Relaxed structures from a DFT study of the reaction Al (adatom) + Si (top layer) → Al (top layer) + Si (adatom) (incorporation of an adatom) on clean Si(001)-2×1, strained by −3.0% in its plane

They can include metastable forms and reference structures, such as a clean host or a free molecule. Learned potentials proposed many of the starting structures, and made any amorphous part.

A slab (AlH32Si112, net moment 1 μB), relaxed in r2SCAN+rVV10 with the first 64 atoms held:
145
Lattice="14.9135 0 0 0 14.9135 0 0 0 25" pbc="T T F"
H 1.864 0.753 6
H 5.593 0.753 6
H 9.321 0.753 6
H 13.049 0.753 6
H 1.864 2.975 6
H 5.593 2.975 6
H 9.321 2.975 6
H 13.049 2.975 6
H 1.864 4.482 6
H 5.593 4.482 6
H 9.321 4.482 6
H 13.049 4.482 6
H 1.864 6.704 6
H 5.593 6.704 6
H 9.321 6.704 6
H 13.049 6.704 6
H 1.864 8.21 6
H 5.593 8.21 6
H 9.321 8.21 6
H 13.049 8.21 6
H 1.864 10.432 6
H 5.593 10.432 6
H 9.321 10.432 6
H 13.049 10.432 6
H 1.864 11.938 6
H 5.593 11.938 6
H 9.321 11.938 6
H 13.049 11.938 6
H 1.864 14.16 6
H 5.593 14.16 6
H 9.321 14.16 6
H 13.049 14.16 6
Si 1.864 1.864 6.993
Si 5.593 1.864 6.993
Si 9.321 1.864 6.993
Si 13.049 1.864 6.993
Si 1.864 5.593 6.993
Si 5.593 5.593 6.993
Si 9.321 5.593 6.993
Si 13.049 5.593 6.993
Si 1.864 9.321 6.993
Si 5.593 9.321 6.993
Si 9.321 9.321 6.993
Si 13.049 9.321 6.993
Si 1.864 13.049 6.993
Si 5.593 13.049 6.993
Si 9.321 13.049 6.993
Si 13.049 13.049 6.993
Si 0 1.864 8.38
Si 3.728 1.864 8.38
Si 7.457 1.864 8.38
Si 11.185 1.864 8.38
Si 0 5.593 8.38
Si 3.728 5.593 8.38
Si 7.457 5.593 8.38
Si 11.185 5.593 8.38
Si 0 9.321 8.38
Si 3.728 9.321 8.38
Si 7.457 9.321 8.38
Si 11.185 9.321 8.38
Si 0 13.049 8.38
Si 3.728 13.049 8.38
Si 7.457 13.049 8.38
Si 11.185 13.049 8.38
Si 7.474 3.719 9.75
Si 3.749 0.005 9.775
Si 7.39 0 9.771
Si 14.869 0.006 9.781
Si 3.772 3.725 9.756
Si 11.233 3.729 9.77
Si 14.898 3.723 9.759
Si 3.741 7.454 9.771
Si 7.424 7.467 9.759
Si 11.192 7.459 9.765
Si 14.848 7.458 9.766
Si 3.774 11.189 9.77
Si 7.431 11.178 9.784
Si 11.229 11.186 9.775
Si 14.906 11.186 9.772
Si 11.202 14.912 9.762
Si 1.857 0.021 11.1
Si 1.88 3.749 11.074
Si 9.348 3.752 11.101
Si 1.83 7.478 11.075
Si 9.301 7.453 11.094
Si 1.891 11.173 11.098
Si 9.335 11.156 11.1
Si 9.295 14.904 11.06
Si 5.635 3.667 11.162
Si 13.077 3.722 11.219
Si 5.593 7.488 11.204
Si 13.011 7.477 11.228
Si 13.077 11.201 11.226
Si 13.022 14.908 11.236
Si 5.591 11.175 11.252
Si 5.562 14.9 11.259
Si 9.33 1.855 12.424
Si 1.774 5.609 12.439
Si 9.319 13.046 12.438
Si 1.875 13.057 12.445
Si 1.905 1.912 12.47
Si 5.637 5.551 12.489
Si 9.31 5.613 12.493
Si 1.886 9.309 12.477
Si 9.339 9.292 12.49
Si 13.004 5.59 12.616
Si 13.049 9.352 12.649
Si 5.626 1.864 12.676
Si 13.04 1.86 12.651
Si 5.514 9.315 12.692
Si 5.597 13.036 12.693
Si 13.057 13.055 12.674
Si 3.699 5.564 13.735
Si 7.564 1.71 13.99
Si 0.072 1.76 13.959
Si 3.705 1.969 14.027
Si 11.105 1.973 13.974
Si 7.427 5.548 13.975
Si 11.116 5.534 13.984
Si 14.891 5.807 13.965
Si 0.068 9.222 13.959
Si 7.466 9.37 13.96
Si 11.138 9.387 13.993
Si 3.65 12.899 14.004
Si 11.109 12.94 13.979
Si 0.094 13.176 13.983
Si 7.545 13.2 14.004
Si 3.593 9.281 14.075
Si 10.195 -0.001 14.727
Si 8.506 3.668 14.684
Si 0.789 3.806 14.682
Si 0.985 11.185 14.731
Si 8.514 11.256 14.705
Si 2.762 14.891 14.756
Al 8.459 7.454 14.977
Si 2.809 7.327 15.186
Si 3.055 3.858 15.298
Si 10.856 7.456 15.26
Si 0.548 0.023 15.499
Si 10.695 3.742 15.483
Si 0.433 7.495 15.526
Si 3.182 11.136 15.511
Si 10.704 11.176 15.494
Si 7.995 0.003 15.55
Si 4.301 5.742 16.04

A slab (AlH32Si112, net moment 1 μB), relaxed in r2SCAN+rVV10 with the first 64 atoms held:
145
Lattice="14.9135 0 0 0 14.9135 0 0 0 25" pbc="T T F"
H 1.864 0.753 6
H 5.593 0.753 6
H 9.321 0.753 6
H 13.049 0.753 6
H 1.864 2.975 6
H 5.593 2.975 6
H 9.321 2.975 6
H 13.049 2.975 6
H 1.864 4.482 6
H 5.593 4.482 6
H 9.321 4.482 6
H 13.049 4.482 6
H 1.864 6.704 6
H 5.593 6.704 6
H 9.321 6.704 6
H 13.049 6.704 6
H 1.864 8.21 6
H 5.593 8.21 6
H 9.321 8.21 6
H 13.049 8.21 6
H 1.864 10.432 6
H 5.593 10.432 6
H 9.321 10.432 6
H 13.049 10.432 6
H 1.864 11.938 6
H 5.593 11.938 6
H 9.321 11.938 6
H 13.049 11.938 6
H 1.864 14.16 6
H 5.593 14.16 6
H 9.321 14.16 6
H 13.049 14.16 6
Si 1.864 1.864 6.993
Si 5.593 1.864 6.993
Si 9.321 1.864 6.993
Si 13.049 1.864 6.993
Si 1.864 5.593 6.993
Si 5.593 5.593 6.993
Si 9.321 5.593 6.993
Si 13.049 5.593 6.993
Si 1.864 9.321 6.993
Si 5.593 9.321 6.993
Si 9.321 9.321 6.993
Si 13.049 9.321 6.993
Si 1.864 13.049 6.993
Si 5.593 13.049 6.993
Si 9.321 13.049 6.993
Si 13.049 13.049 6.993
Si 0 1.864 8.38
Si 3.728 1.864 8.38
Si 7.457 1.864 8.38
Si 11.185 1.864 8.38
Si 0 5.593 8.38
Si 3.728 5.593 8.38
Si 7.457 5.593 8.38
Si 11.185 5.593 8.38
Si 0 9.321 8.38
Si 3.728 9.321 8.38
Si 7.457 9.321 8.38
Si 11.185 9.321 8.38
Si 0 13.049 8.38
Si 3.728 13.049 8.38
Si 7.457 13.049 8.38
Si 11.185 13.049 8.38
Si 14.877 7.446 9.745
Si 3.755 0.001 9.769
Si 11.202 0 9.771
Si 3.784 3.722 9.759
Si 7.463 3.736 9.784
Si 11.236 3.732 9.781
Si 14.887 3.728 9.771
Si 3.751 7.454 9.761
Si 7.411 7.455 9.773
Si 11.198 7.456 9.766
Si 3.769 11.192 9.758
Si 7.427 11.189 9.767
Si 11.222 11.185 9.771
Si 14.897 11.193 9.752
Si 7.411 14.909 9.785
Si 14.851 14.912 9.772
Si 9.314 0.001 11.099
Si 1.886 3.722 11.06
Si 9.36 3.784 11.127
Si 1.849 7.451 11.059
Si 9.303 7.466 11.096
Si 1.874 11.181 11.065
Si 9.324 11.208 11.086
Si 1.845 14.911 11.062
Si 5.615 3.706 11.222
Si 5.569 7.448 11.233
Si 13.051 7.411 11.189
Si 5.591 11.212 11.222
Si 13.076 11.206 11.207
Si 13.07 3.724 11.255
Si 5.57 14.912 11.256
Si 13.016 14.908 11.251
Si 1.868 1.86 12.427
Si 1.872 5.587 12.42
Si 1.815 9.313 12.42
Si 9.197 9.346 12.438
Si 1.861 13.047 12.425
Si 9.328 1.883 12.451
Si 9.393 5.654 12.532
Si 13.091 9.3 12.539
Si 9.312 13.047 12.483
Si 5.566 5.564 12.636
Si 5.498 9.339 12.611
Si 5.603 1.865 12.687
Si 13.049 1.856 12.684
Si 13.055 5.59 12.683
Si 13.047 13.039 12.682
Si 5.592 13.052 12.693
Si 11.118 9.267 13.744
Si 7.389 9.398 13.939
Si 0.092 1.741 13.979
Si 7.548 1.726 14.011
Si 3.644 1.976 13.98
Si 11.107 1.975 14.004
Si 3.642 5.464 13.975
Si 7.49 5.523 13.953
Si 0.098 5.706 13.963
Si 0.028 9.196 13.97
Si 3.589 9.443 13.956
Si 3.63 12.922 13.98
Si 11.118 12.95 14.031
Si 0.086 13.167 13.971
Si 7.546 13.16 14.003
Si 11.17 5.612 14.091
Si 0.995 3.725 14.72
Si 8.535 3.656 14.726
Si 2.722 7.448 14.7
Si 0.949 11.169 14.713
Si 2.735 14.908 14.722
Si 10.156 0.011 14.778
Al 8.41 7.496 14.915
Si 8.08 11.222 15.135
Si 10.445 11.048 15.25
Si 10.775 7.568 15.398
Si 3.197 3.723 15.515
Si 10.722 3.754 15.521
Si 0.515 7.455 15.498
Si 3.155 11.173 15.512
Si 0.531 14.908 15.516
Si 7.951 14.904 15.535
Si 12.042 9.495 15.99
